Relaxed point defects in In2Te5 (I4/m)

Each is one defect in a periodic cell, named by the atoms that it adds and removes. Nearby atoms may have rearranged, and its site needn't be the most stable one. Unless it was free, the lattice is the bulk crystal's, which may come from another functional.

One interstitial Te atom (In16Te41, charge -2), relaxed in r2SCAN+rVV10:
57
Lattice="8.1046 -8.1046 7.3516 8.1046 8.1046 7.3516 -8.1046 -8.1046 7.3516" pbc="T T T"
Te -1.489 -2.376 3.255
Te 2.368 -1.425 3.507
In -0.26 -3.896 5.293
In 3.825 -0.09 5.529
Te -2.628 -4.953 6.342
Te 1.502 -2.52 6.977
Te -5.627 -6.55 7.346
Te 5.405 -1.718 7.257
Te 7.984 -0.093 7.284
Te 2.712 -6.449 7.433
Te 6.542 -5.569 7.37
Te 2.5 1.547 7.387
Te 6.432 2.528 7.377
Te 0.253 -8.142 7.535
Te -1.04 -5.698 8.433
In 8.184 3.981 9.033
In 4.181 -8.144 9.147
In 3.901 -0.2 9.106
In -4.053 -8.006 9.17
In 8.077 -4.064 9.174
In 0.624 -3.461 9.447
Te 5.692 1.404 10.496
Te 4.093 4.018 10.699
Te -1.469 -10.536 10.889
Te 2.512 -9.595 10.929
Te -4.094 -12.065 10.952
Te 1.57 -5.682 11.047
Te 9.532 -5.649 10.974
Te 12.107 -4.012 11.014
Te 6.658 -2.468 11.03
Te -1.522 -2.402 11.013
Te 10.521 -1.389 10.989
Te 9.514 2.533 11.047
Te 5.706 -6.716 11.061
Te 4.158 -4.134 11.089
Te 2.506 -1.576 11.091
Te -2.647 -6.65 11.223
In -0.085 -12.121 12.83
In -0.142 -4.181 12.782
In 12.12 0.075 12.828
In 4.392 0.161 12.837
In 4.065 -8.201 12.859
In 8.115 -4.083 12.851
Te 1.583 -2.647 14.543
Te 13.573 -1.621 14.548
Te 2.466 -6.569 14.564
Te 9.833 -2.736 14.638
Te 0.019 -0.083 14.646
Te 1.548 -10.705 14.697
Te 7.976 -8.017 14.684
Te 6.482 -5.434 14.751
Te 5.473 -9.606 14.875
Te 5.681 -1.516 14.898
In 3.932 -7.94 16.532
In 8.203 -4.049 16.529
Te 5.586 -6.547 18.344
Te 9.597 -5.63 18.405

One interstitial Te atom (In16Te41, charge -4), relaxed in r2SCAN+rVV10:
57
Lattice="8.1046 -8.1046 7.3516 8.1046 8.1046 7.3516 -8.1046 -8.1046 7.3516" pbc="T T T"
Te 1.047 -0.833 2.636
Te -1.747 -2.582 3.723
Te 3.048 -1.466 4.563
In -0.036 -4.013 5.472
In 4.737 0.683 5.8
Te -5.585 -6.59 7.023
Te -1.645 -5.486 7.242
Te -0.031 -8.087 7.346
Te 2.583 -6.52 7.341
Te 6.545 -5.61 7.323
Te 1.496 -2.566 7.372
Te 5.579 -1.64 7.441
Te 8.149 -0.11 7.442
Te 2.498 1.706 7.378
Te 6.545 2.436 7.65
In 3.881 -0.068 9.148
In 4.022 -8.209 9.157
In 8.197 -4.248 9.203
In -0.123 -4.012 9.167
In 8.364 4.423 9.158
In -4.226 -8.145 9.266
Te 6.543 -2.505 10.729
Te -2.369 -6.257 10.75
Te 1.388 -5.727 10.912
Te 3.925 -4.181 10.916
Te 2.457 -9.662 11.042
Te 5.591 -6.709 11.011
Te 12.046 -3.862 11.008
Te -1.533 -2.355 10.999
Te 10.426 -1.298 11.047
Te 5.602 1.348 11.009
Te 9.669 2.626 11.049
Te -3.847 -12.154 11.141
Te -1.313 -10.566 11.069
Te 2.39 -1.584 11.056
Te 4.01 3.856 11.113
Te 9.582 -5.523 11.316
In -0.466 -4.429 12.692
In 3.982 -8.137 12.85
In 4.125 -0.209 12.838
In 12.136 0.036 12.848
In 0.045 -12.268 12.861
In 7.87 -3.764 12.863
Te 1.505 -2.795 14.053
Te 0.053 -0.154 14.362
Te 13.562 -1.663 14.609
Te 1.635 -10.818 14.695
Te 5.457 -9.657 14.693
Te 8.058 -8.018 14.68
Te 2.561 -6.486 14.65
Te 6.466 -5.483 14.67
Te 9.661 -2.54 14.702
Te 5.579 -1.703 14.712
In 3.988 -8.069 16.517
In 8.166 -4.134 16.532
Te 5.69 -6.756 18.344
Te 9.403 -5.861 18.368

One interstitial Te atom (In16Te41, charge +1, atomic moments summing to 0.6 μB), relaxed in r2SCAN+rVV10:
57
Lattice="8.1046 -8.1046 7.3516 8.1046 8.1046 7.3516 -8.1046 -8.1046 7.3516" pbc="T T T"
Te -1.374 -2.152 3.234
Te 3.982 -4.056 3.68
Te 2.419 -1.487 3.66
Te 4.041 3.969 3.68
In -0.164 -3.674 5.28
In 3.93 -0.126 5.61
Te -2.736 -4.535 6.17
Te 1.494 -2.587 7.247
Te 2.593 -6.518 7.252
Te 6.598 -5.568 7.295
Te 8.02 -0.074 7.332
Te 6.478 2.545 7.338
Te -5.513 -6.651 7.365
Te 5.45 -1.682 7.406
Te 2.565 1.574 7.393
Te -1.433 -5.958 8.141
In 4.175 -7.967 9.072
In 8.138 -4.102 9.148
In 8.133 3.997 9.09
In -4.001 -8.155 9.241
In 4.04 -0.021 9.212
In 0.17 -3.945 9.26
Te 2.497 -9.459 10.863
Te -1.479 -10.602 11.011
Te 5.668 -6.6 11.033
Te 9.559 -5.692 11.008
Te 1.557 -5.621 11.042
Te 4.131 -3.997 11.039
Te -1.476 -2.516 11.034
Te 6.715 -2.466 10.981
Te 2.47 -1.47 11.046
Te 10.557 -1.5 10.99
Te 5.652 1.446 11.013
Te 9.449 2.546 11.115
Te -2.568 -6.744 11.237
In 0.024 -12.153 12.829
In 4.017 -8.041 12.815
In -0.033 -4.134 12.843
In 8.102 -4.095 12.819
In 12.153 -0.019 12.781
In 4.12 -0.077 12.871
Te 1.615 -2.668 14.616
Te 9.817 -2.741 14.619
Te 13.601 -1.579 14.61
Te 0.051 -0.096 14.602
Te 1.582 -10.699 14.67
Te 5.498 -9.534 14.713
Te 8.096 -7.988 14.73
Te 2.493 -6.549 14.656
Te 6.52 -5.47 14.716
Te 5.553 -1.64 14.742
Te 8.303 -0.206 14.68
In 3.935 -8.042 16.545
In 8.137 -4.018 16.53
Te 12.22 -3.741 18.006
Te 5.595 -6.623 18.322
Te 9.717 -5.499 18.354

One interstitial Te atom (In16Te41, charge +3, atomic moments summing to 0.6 μB), relaxed in r2SCAN+rVV10:
57
Lattice="8.1046 -8.1046 7.3516 8.1046 8.1046 7.3516 -8.1046 -8.1046 7.3516" pbc="T T T"
Te -1.471 -2.604 3.653
Te 2.603 -1.471 3.666
Te -0.002 -0.001 3.661
In 0.085 -4.128 5.522
In 4.13 0.088 5.526
Te 2.599 -6.539 7.321
Te -1.566 -5.505 7.342
Te 1.61 -2.575 7.315
Te 5.506 -1.566 7.349
Te 2.57 1.613 7.31
Te 6.54 2.596 7.331
Te -5.532 -6.494 7.351
Te 6.495 -5.531 7.361
In 3.971 -8.193 9.145
In -3.983 -8.02 9.148
In 0.051 -4.07 9.145
In 4.061 0.049 9.143
In 8.193 3.971 9.15
In 8.025 -3.982 9.151
Te -1.552 -10.672 11.008
Te 2.324 -9.509 11.013
Te -2.328 -6.704 11.007
Te 5.498 -6.637 11.007
Te 1.549 -5.539 11.02
Te 9.576 -5.504 11.022
Te -3.787 -4.04 11.013
Te 4.041 -3.788 11.011
Te -1.423 -2.46 11.002
Te 6.699 -2.323 11.001
Te 10.669 -1.549 11.014
Te 2.462 -1.422 11.014
Te 5.536 1.546 11.013
Te 9.509 2.322 11.017
In -0.051 -12.146 12.878
In 3.978 -8.194 12.874
In 0.041 -4.063 12.878
In 8.009 -3.974 12.871
In 4.068 0.044 12.882
In 12.149 -0.049 12.878
Te 0 -0.002 14.607
Te 1.564 -10.707 14.679
Te 5.528 -9.718 14.674
Te -0.001 -8.107 14.688
Te 2.592 -6.539 14.682
Te 6.492 -5.528 14.67
Te 1.61 -2.578 14.708
Te 9.664 -2.6 14.69
Te 5.509 -1.566 14.688
Te 13.635 -1.614 14.714
Te 8.103 0.001 14.696
Te 8.101 -8.105 14.758
In 4.028 -8.152 16.491
In 8.059 -4.041 16.498
Te 5.641 -6.687 18.355
Te 9.528 -5.647 18.369
Te 4.064 -4.32 18.36
Te 11.89 -4.064 18.363

One interstitial Te atom (In16Te41, charge -1, atomic moments summing to 0.6 μB), relaxed in r2SCAN+rVV10:
57
Lattice="8.1046 -8.1046 7.3516 8.1046 8.1046 7.3516 -8.1046 -8.1046 7.3516" pbc="T T T"
Te -1.498 -2.376 3.293
Te 2.382 -1.442 3.536
Te 3.999 -3.989 3.629
In -0.261 -3.906 5.328
In 3.846 -0.07 5.529
Te -2.634 -4.931 6.4
Te 1.494 -2.49 6.999
Te -5.614 -6.603 7.311
Te 6.556 -5.569 7.326
Te 5.4 -1.716 7.263
Te 7.972 -0.095 7.282
Te 6.448 2.531 7.332
Te 2.727 -6.459 7.397
Te 2.497 1.567 7.369
Te 0.285 -8.153 7.494
Te -1.019 -5.726 8.448
In 3.903 -0.172 9.087
In 8.151 3.967 9.067
In -4.039 -8.053 9.171
In 4.189 -8.124 9.152
In 8.098 -4.084 9.153
In 0.58 -3.461 9.435
Te 5.649 1.391 10.595
Te 4.083 4.05 10.716
Te 2.504 -9.576 10.928
Te -1.469 -10.56 10.96
Te 9.561 -5.64 10.985
Te 12.121 -4.021 11.015
Te 6.683 -2.47 11.002
Te 10.53 -1.414 10.996
Te 5.698 -6.701 11.08
Te 1.571 -5.642 11.055
Te 4.176 -4.098 11.099
Te -1.5 -2.405 11.067
Te 2.536 -1.536 11.104
Te 9.503 2.522 11.071
Te -2.63 -6.669 11.202
In -0.039 -12.168 12.814
In -0.1 -4.165 12.799
In 8.107 -4.082 12.84
In 12.138 0.038 12.825
In 4.343 0.182 12.838
In 4.015 -8.15 12.85
Te 2.453 -6.567 14.603
Te 1.579 -2.669 14.576
Te 9.831 -2.743 14.62
Te 13.571 -1.64 14.578
Te 0.007 -0.115 14.623
Te 1.543 -10.715 14.66
Te 7.964 -7.992 14.664
Te 6.461 -5.41 14.732
Te 5.462 -9.579 14.807
Te 5.661 -1.476 14.771
In 3.941 -7.968 16.537
In 8.164 -4.018 16.515
Te 5.585 -6.573 18.35
Te 9.58 -5.633 18.358

One interstitial Te atom (In16Te41, charge -3, atomic moments summing to 0.6 μB), relaxed in r2SCAN+rVV10:
57
Lattice="8.1046 -8.1046 7.3516 8.1046 8.1046 7.3516 -8.1046 -8.1046 7.3516" pbc="T T T"
Te 1.036 -0.828 2.656
Te -1.741 -2.63 3.692
Te 3.032 -1.495 4.548
In -0.045 -4.043 5.491
In 4.649 0.668 5.787
Te -5.604 -6.578 7.03
Te 6.539 -5.589 7.337
Te -1.64 -5.498 7.299
Te -0.044 -8.096 7.352
Te 2.586 -6.53 7.373
Te 1.516 -2.582 7.354
Te 5.57 -1.597 7.395
Te 8.16 -0.071 7.436
Te 2.531 1.684 7.459
Te 6.561 2.467 7.632
In 4.051 -8.221 9.151
In 8.152 -4.183 9.197
In -0.092 -3.983 9.174
In 3.95 -0.083 9.174
In 8.37 4.443 9.175
In -4.227 -8.137 9.269
Te -2.387 -6.259 10.815
Te 6.555 -2.511 10.823
Te 1.385 -5.722 10.919
Te 3.927 -4.188 10.929
Te -1.318 -10.578 11.041
Te 2.471 -9.675 11.015
Te 5.604 -6.718 11
Te 12.038 -3.836 11
Te -1.533 -2.341 10.992
Te 2.416 -1.579 11.021
Te 10.42 -1.289 11.03
Te 5.616 1.336 11.024
Te 9.642 2.644 11.003
Te -3.825 -12.18 11.108
Te 4.006 3.831 11.09
Te 9.585 -5.504 11.238
In -0.468 -4.41 12.678
In 3.996 -8.153 12.829
In 12.118 0.048 12.844
In 0.045 -12.256 12.86
In 7.913 -3.828 12.876
In 4.103 -0.2 12.857
Te 1.468 -2.778 14.106
Te 0.028 -0.125 14.361
Te 2.565 -6.487 14.618
Te 13.553 -1.663 14.587
Te 1.627 -10.806 14.702
Te 5.48 -9.645 14.7
Te 8.068 -8.036 14.677
Te 6.474 -5.496 14.671
Te 9.656 -2.551 14.694
Te 5.567 -1.699 14.714
In 3.97 -8.06 16.501
In 8.183 -4.156 16.536
Te 5.687 -6.766 18.323
Te 9.392 -5.879 18.399

In in place of one Te atom (In17Te39, charge +3), relaxed in r2SCAN+rVV10:
56
Lattice="8.1046 -8.1046 7.3516 8.1046 8.1046 7.3516 -8.1046 -8.1046 7.3516" pbc="T T T"
Te -1.491 -2.479 3.683
Te 2.493 -1.464 3.659
In 0.019 -4 5.542
In 3.982 0.039 5.555
In -4.5 -5.111 6.528
Te 7.778 -8.132 7.387
Te 2.481 -6.584 7.355
Te -1.578 -5.464 7.382
Te 6.3 -5.437 7.355
Te 1.597 -2.566 7.371
Te 5.541 -1.49 7.351
Te 2.562 1.614 7.397
Te 6.608 2.516 7.354
In 8.055 -4.218 9.197
In -0.002 -3.934 9.239
In 4.036 -0.007 9.212
In 8.141 4.044 9.23
In 3.913 -8.093 9.256
In -3.361 -8.74 9.586
Te -1.459 -10.665 11.014
Te 5.58 -6.627 10.978
Te 9.566 -5.744 11.007
Te 1.46 -5.571 11.027
Te 12.084 -4.076 10.98
Te 4.054 -3.977 11.031
Te -1.539 -2.451 11.05
Te 6.691 -2.479 10.956
Te 10.527 -1.496 10.961
Te 5.69 1.436 11.005
Te 4.086 4.004 11.018
Te 2.428 -9.592 11.123
Te -2.442 -6.612 11.126
Te 2.474 -1.401 11.1
Te 9.536 2.449 11.085
Te 12.101 3.946 11.069
In 8.094 -4.113 12.79
In 0.011 -3.994 12.841
In 12.026 0.015 12.809
In -0.062 -12.314 12.888
In 4.046 -8.046 12.869
In 3.896 0.252 12.943
Te 5.385 -1.635 14.474
Te 8.068 -0.122 14.633
Te 1.754 -11.058 14.686
Te 5.507 -9.652 14.678
Te 8.108 -8.091 14.702
Te 0.031 -7.936 14.69
Te 2.638 -6.432 14.712
Te 6.512 -5.507 14.668
Te 9.646 -2.581 14.651
Te 1.454 -2.483 14.734
Te 13.556 -1.548 14.711
In 4.027 -8.116 16.516
In 8.094 -4.088 16.498
Te 9.498 -5.711 18.348
Te 5.595 -6.682 18.388

In in place of one Te atom (In17Te39, charge +5), loosely relaxed in r2SCAN+rVV10:
56
Lattice="8.1046 -8.1046 7.3516 8.1046 8.1046 7.3516 -8.1046 -8.1046 7.3516" pbc="T T T"
Te -1.531 -2.411 3.723
Te 2.447 -1.42 3.678
Te 3.907 -4.131 3.756
In -0.049 -3.966 5.528
In 4.073 0.047 5.484
Te 2.379 -6.717 7.338
Te -1.699 -5.522 7.34
Te 1.719 -2.745 7.337
Te 5.571 -1.454 7.34
Te 8.053 0.278 7.343
Te 2.638 1.637 7.344
Te 6.515 2.621 7.343
Te 6.17 -5.464 7.359
Te 0.328 -0.015 7.353
In -0.005 -4.017 9.149
In 3.906 -8.145 9.248
In 7.944 -4.265 9.154
In 4.087 0.035 9.203
In 8.066 4.136 9.234
In -3.414 -8.791 9.574
Te 9.577 -5.744 10.881
Te -1.496 -2.407 10.921
Te 10.477 -1.477 10.892
Te -1.457 -10.71 11.035
Te 5.534 -6.664 10.999
Te -2.414 -6.612 10.988
Te 1.388 -5.629 11.011
Te 3.938 -4.124 10.959
Te 6.643 -2.583 11.031
Te 2.462 -1.43 11.016
Te 5.679 1.508 11.032
Te 2.367 -9.607 11.116
Te 9.471 2.481 11.059
Te 3.983 -12.115 11.168
In 4.654 -0.604 12.509
In 3.864 -7.966 12.85
In 8.139 -4.204 12.788
In -0.039 -3.972 12.805
In 12.017 -0.05 12.802
In -0.139 -12.458 12.884
Te 1.48 -10.917 14.68
Te 5.488 -9.418 14.712
Te 2.574 -6.275 14.681
Te 6.672 -5.677 14.689
Te 9.707 -2.724 14.704
Te 1.409 -2.453 14.692
Te 5.433 -2.076 14.689
Te 13.525 -1.602 14.705
Te 8.143 -0.403 14.697
Te 15.826 -0.067 14.706
In 4.157 -11.886 15.058
In 3.888 -7.911 16.532
In 8.123 -4.212 16.605
Te 3.999 -12.111 18.187
Te 5.53 -6.646 18.421
Te 9.593 -5.76 18.47

In in place of one Te atom (In17Te39, charge -1), relaxed in r2SCAN+rVV10:
56
Lattice="8.1046 -8.1046 7.3516 8.1046 8.1046 7.3516 -8.1046 -8.1046 7.3516" pbc="T T T"
In 0.007 -0.002 1.274
Te -1.453 -2.509 3.634
Te 2.516 -1.448 3.644
In 0.024 -4.05 5.479
In 4.059 0.026 5.485
Te -5.529 -6.508 7.338
Te 2.605 -6.538 7.306
Te -1.548 -5.498 7.323
Te 6.511 -5.528 7.346
Te 1.585 -2.586 7.325
Te 5.503 -1.553 7.331
Te 0.003 0.003 7.32
Te 2.589 1.59 7.321
Te 6.542 2.604 7.315
In 4.039 -8.155 9.131
In -4.037 -8.045 9.132
In 8.055 -4.041 9.133
In 8.163 4.039 9.131
In 0.017 -4.052 9.169
In 4.051 0.017 9.168
Te -1.458 -10.596 11.009
Te 2.462 -9.568 11.007
Te -2.457 -6.637 11.004
Te 5.592 -6.645 10.993
Te 1.466 -5.614 11.017
Te 9.559 -5.588 11.008
Te -4.036 -4.043 11.001
Te 4.045 -4.033 11.011
Te -1.455 -2.48 10.998
Te 6.642 -2.456 10.996
Te 10.596 -1.461 11.016
Te 2.483 -1.449 11.005
Te 5.615 1.462 11.015
Te 9.575 2.462 11.009
In 4.053 -8.125 12.834
In 8.078 -4.043 12.839
In -0.045 -12.205 12.88
In 0.044 -4.003 12.873
In 4.006 0.044 12.88
In 12.211 -0.044 12.875
Te 1.568 -10.707 14.666
Te 5.521 -9.685 14.681
Te -0.001 -8.107 14.656
Te 2.601 -6.557 14.672
Te 6.521 -5.516 14.682
Te 1.597 -2.58 14.689
Te 9.657 -2.597 14.674
Te 5.505 -1.565 14.675
Te 13.629 -1.598 14.699
Te 8.106 0.003 14.661
In 4.053 -8.118 16.52
In 8.098 -4.053 16.52
Te 5.622 -6.646 18.352
Te 9.561 -5.619 18.364
Te 4.063 -4.063 18.357
Te 12.146 -4.059 18.353

In in place of one Te atom (In17Te39, charge -3), relaxed in r2SCAN+rVV10:
56
Lattice="8.1046 -8.1046 7.3516 8.1046 8.1046 7.3516 -8.1046 -8.1046 7.3516" pbc="T T T"
Te 4.028 -4.071 3.703
Te -1.451 -2.424 3.702
Te 2.528 -1.507 3.743
Te 4.096 3.962 3.772
In -0.001 -4.032 5.524
In 4.098 -0.064 5.558
Te 6.431 -5.489 7.234
Te 2.62 -6.53 7.34
Te -0.114 -8.103 7.352
Te -1.609 -5.454 7.372
Te 1.599 -2.604 7.37
Te 5.619 -1.583 7.383
Te 0.038 -0.009 7.374
Te 2.656 1.53 7.398
Te 6.577 2.683 7.361
In -5.868 -6.296 7.538
In 8.509 -4.511 9.034
In 4.041 -8.229 9.103
In -4.163 -7.846 9.194
In 0.038 -4.068 9.217
In 4.149 -0.024 9.237
In 8.117 4.18 9.164
Te 6.815 -2.707 10.731
Te 5.669 -6.726 10.9
Te 4.172 -4.066 10.941
Te -1.511 -10.548 10.992
Te -1.433 -2.466 11.001
Te 10.551 -1.513 10.972
Te 5.705 1.521 10.984
Te 9.534 2.515 11.005
Te 2.446 -9.528 11.052
Te 1.494 -5.594 11.079
Te 2.619 -1.483 11.052
Te -2.384 -6.666 11.168
Te 9.694 -5.765 11.398
In 4.102 -8.083 12.812
In -0.053 -12.073 12.866
In 0.041 -3.962 12.891
In 8.025 -4.037 12.854
In 12.112 -0.122 12.897
In 3.86 0.425 12.953
Te 1.6 -10.625 14.627
Te 0.092 -8.072 14.634
Te 5.524 -9.671 14.68
Te 2.658 -6.51 14.667
Te 6.488 -5.542 14.692
Te 9.52 -2.572 14.715
Te 1.597 -2.468 14.704
Te 13.21 -1.964 14.677
Te 5.433 -1.407 14.651
In 4.055 -8.128 16.546
In 8.022 -4.072 16.549
Te 5.597 -6.718 18.422
Te 9.552 -5.578 18.396
Te 12.172 -4.033 18.356
Te 8.064 -7.984 21.916

In in place of one Te atom (In17Te39, charge +2, atomic moments summing to 0.6 μB), relaxed in r2SCAN+rVV10:
56
Lattice="8.1046 -8.1046 7.3516 8.1046 8.1046 7.3516 -8.1046 -8.1046 7.3516" pbc="T T T"
Te 2.497 -1.476 3.638
Te -1.455 -2.484 3.698
In 0.076 -4.03 5.516
In 3.976 0.02 5.543
In -4.416 -4.826 6.828
Te 2.537 -6.585 7.328
Te 6.341 -5.444 7.348
Te -1.446 -5.554 7.369
Te 1.635 -2.593 7.363
Te 5.506 -1.509 7.37
Te 0.021 -0.034 7.352
Te 8.049 0.112 7.356
Te 2.529 1.553 7.404
Te 6.491 2.597 7.37
In 3.97 -8.067 9.244
In 8.003 -4.094 9.189
In 0.055 -3.982 9.229
In 8.104 4.037 9.2
In 4.04 -0.008 9.271
In -3.359 -8.767 9.548
Te 9.545 -5.719 10.907
Te -1.462 -10.695 10.958
Te 5.609 -6.641 11.016
Te -1.526 -2.484 11.001
Te 6.651 -2.463 11.032
Te 10.552 -1.516 10.969
Te 9.535 2.418 11.026
Te 12.101 3.916 11.004
Te 2.427 -9.568 11.055
Te -2.446 -6.642 11.108
Te 1.461 -5.601 11.058
Te 4.032 -3.984 11.069
Te 2.459 -1.451 11.088
Te 5.609 1.439 11.115
Te 4.101 4.022 11.051
In 8.127 -4.139 12.785
In 12.079 0.001 12.801
In -0.063 -12.243 12.893
In 4.025 -8.077 12.85
In -0.046 -4.035 12.852
In 3.637 0.371 13.077
Te 5.417 -1.579 14.429
Te 9.724 -2.653 14.634
Te 8.1 -0.156 14.612
Te 1.5 -10.726 14.69
Te 5.464 -9.731 14.651
Te 2.604 -6.49 14.696
Te 6.544 -5.53 14.668
Te 1.465 -2.519 14.706
Te 13.63 -1.518 14.711
Te 15.964 -0.011 14.709
In 4.02 -8.151 16.486
In 8.161 -4.124 16.489
Te 3.99 -12.203 18.276
Te 5.609 -6.702 18.337
Te 9.546 -5.677 18.427

In in place of one Te atom (In17Te39, charge +4, atomic moments summing to 0.6 μB), relaxed in r2SCAN+rVV10:
56
Lattice="8.1046 -8.1046 7.3516 8.1046 8.1046 7.3516 -8.1046 -8.1046 7.3516" pbc="T T T"
Te 2.438 -1.421 3.636
Te -1.513 -2.457 3.742
In -0.007 -4.041 5.522
In 4.008 0.049 5.49
Te 2.469 -6.661 7.345
Te -1.521 -5.647 7.349
Te 1.678 -2.712 7.34
Te 5.489 -1.475 7.343
Te 7.99 0.197 7.342
Te 2.558 1.623 7.341
Te 6.456 2.652 7.341
Te 6.207 -5.444 7.362
Te 0.208 -0.03 7.351
In 7.955 -4.173 9.143
In 0.018 -4.056 9.17
In 4.009 0.042 9.195
In 8.049 4.104 9.216
In 3.941 -8.135 9.261
In -3.421 -8.723 9.566
Te 9.558 -5.703 10.865
Te -1.492 -2.445 10.93
Te 10.494 -1.479 10.928
Te -1.468 -10.67 10.993
Te 5.56 -6.66 11.028
Te -2.437 -6.594 11.043
Te 3.948 -4.137 11.007
Te 5.655 1.518 10.99
Te 9.503 2.457 11.015
Te 2.385 -9.593 11.112
Te 1.408 -5.645 11.053
Te 6.637 -2.562 11.061
Te 2.45 -1.433 11.054
Te 12.032 3.973 11.052
Te 3.976 -12.126 11.172
In 4.675 -0.593 12.487
In 8.169 -4.175 12.813
In -0.052 -3.99 12.831
In 12.051 -0.032 12.795
In -0.15 -12.319 12.902
In 3.936 -8.03 12.881
Te 1.353 -10.695 14.686
Te 5.478 -9.574 14.715
Te 2.553 -6.389 14.69
Te 6.644 -5.624 14.698
Te 9.771 -2.723 14.7
Te 1.416 -2.469 14.703
Te 5.494 -1.986 14.697
Te 13.556 -1.576 14.707
Te 8.209 -0.291 14.698
Te 15.859 -0.041 14.711
In 4.011 -12.146 14.859
In 3.943 -8.002 16.519
In 8.161 -4.171 16.586
Te 3.994 -12.115 18.213
Te 5.554 -6.644 18.387
Te 9.556 -5.718 18.517

Te in place of one In atom (In15Te41, charge +1), relaxed in r2SCAN+rVV10:
56
Lattice="8.1046 -8.1046 7.3516 8.1046 8.1046 7.3516 -8.1046 -8.1046 7.3516" pbc="T T T"
Te 4.052 -4.059 3.691
Te -4.035 -4.041 3.687
Te -1.454 -2.461 3.68
Te 2.497 -1.466 3.661
In -0.003 -4.048 5.511
In 4.098 -0.029 5.49
Te 6.466 -5.553 7.194
Te -1.585 -5.509 7.338
Te 1.578 -2.589 7.34
Te 0.005 -0.003 7.34
Te 8.09 0.071 7.341
Te 2.603 1.576 7.269
Te -5.534 -6.536 7.354
Te 2.588 -6.546 7.358
Te 5.537 -1.565 7.366
Te 6.537 2.602 7.361
In -4.03 -8.117 9.166
In 4.035 -8.126 9.21
In 0.004 -4.059 9.166
Te 8.117 -4.091 9.188
In 4.023 0.013 9.165
In 8.117 4.059 9.214
Te -1.472 -10.568 10.998
Te -2.444 -6.655 11.008
Te 5.62 -6.621 11.013
Te 1.468 -5.621 11.032
Te -3.998 -4.051 11.043
Te 3.993 -4.066 11.026
Te -1.464 -2.484 11.007
Te 10.59 -1.485 11.021
Te 2.445 -1.448 11.01
Te 5.616 1.46 11.005
Te 9.569 2.473 11.044
Te 2.482 -9.562 11.105
Te 6.619 -2.441 11.116
Te 9.628 -5.695 11.205
In 0.001 -12.145 12.796
In 4.016 0.027 12.837
In 4.084 -8.064 12.889
In 8.1 -4.052 12.929
In -0.003 -4.039 12.863
In 12.134 -0.047 12.888
Te 1.61 -10.642 14.58
Te 5.506 -1.576 14.63
Te 5.516 -9.66 14.726
Te 2.604 -6.495 14.713
Te 6.521 -5.519 14.728
Te 1.573 -2.581 14.705
Te 9.682 -2.577 14.72
Te 13.608 -1.605 14.728
Te 0.006 -0.044 14.688
Te 8.093 0.007 14.688
In 8.111 -4.051 16.542
In 4.059 -8.075 16.566
Te 9.583 -5.628 18.366
Te 5.633 -6.655 18.454

Te in place of one In atom (In15Te41, charge -1), relaxed in r2SCAN+rVV10:
56
Lattice="8.1046 -8.1046 7.3516 8.1046 8.1046 7.3516 -8.1046 -8.1046 7.3516" pbc="T T T"
Te -1.465 -2.425 3.707
Te 2.512 -1.443 3.701
In -0.006 -4.024 5.53
In 4.12 -0.04 5.568
Te 6.378 -5.443 6.887
Te -5.525 -6.448 7.321
Te -0.028 -8.061 7.352
Te 2.598 -6.495 7.355
Te -1.587 -5.485 7.372
Te 1.577 -2.601 7.386
Te 5.584 -1.622 7.378
Te -0.019 -0.037 7.391
Te 8.117 0.055 7.391
Te 2.651 1.493 7.419
Te 6.467 2.694 7.429
In 4.103 -8.051 9.179
In -4.088 -8.015 9.199
In 0.009 -4.072 9.234
In 4.114 -0.069 9.238
In 8.095 4.126 9.211
Te 7.823 -4.927 9.34
Te 2.423 -9.658 10.771
Te 6.667 -2.798 10.823
Te -4.016 -12.106 11
Te -1.442 -10.53 10.964
Te -1.403 -2.407 11.002
Te 10.54 -1.468 10.999
Te 9.566 2.541 11.033
Te 4.057 4.036 10.956
Te -2.476 -6.618 11.065
Te 1.332 -5.696 11.135
Te 12.175 -4.011 11.105
Te 2.529 -1.514 11.062
Te 5.675 1.412 11.078
Te 3.985 -4.259 11.162
Te 5.412 -6.834 11.329
Te 9.817 -5.773 11.434
In 12.078 0.02 12.821
In 0.156 -11.946 12.857
In 8.118 -4.098 12.88
In -0.082 -3.998 12.914
In 4.022 0.012 12.883
In 3.651 -8.47 12.997
Te 1.701 -10.465 14.614
Te 13.609 -1.507 14.648
Te 2.56 -6.472 14.714
Te 6.513 -5.532 14.709
Te 9.639 -2.575 14.67
Te 1.526 -2.5 14.715
Te 5.5 -1.527 14.736
Te 5.523 -9.715 14.775
In 4.034 -8.07 16.532
In 8.095 -4.063 16.522
Te 5.612 -6.635 18.371
Te 9.576 -5.592 18.377
Te 8.038 -8.001 21.908
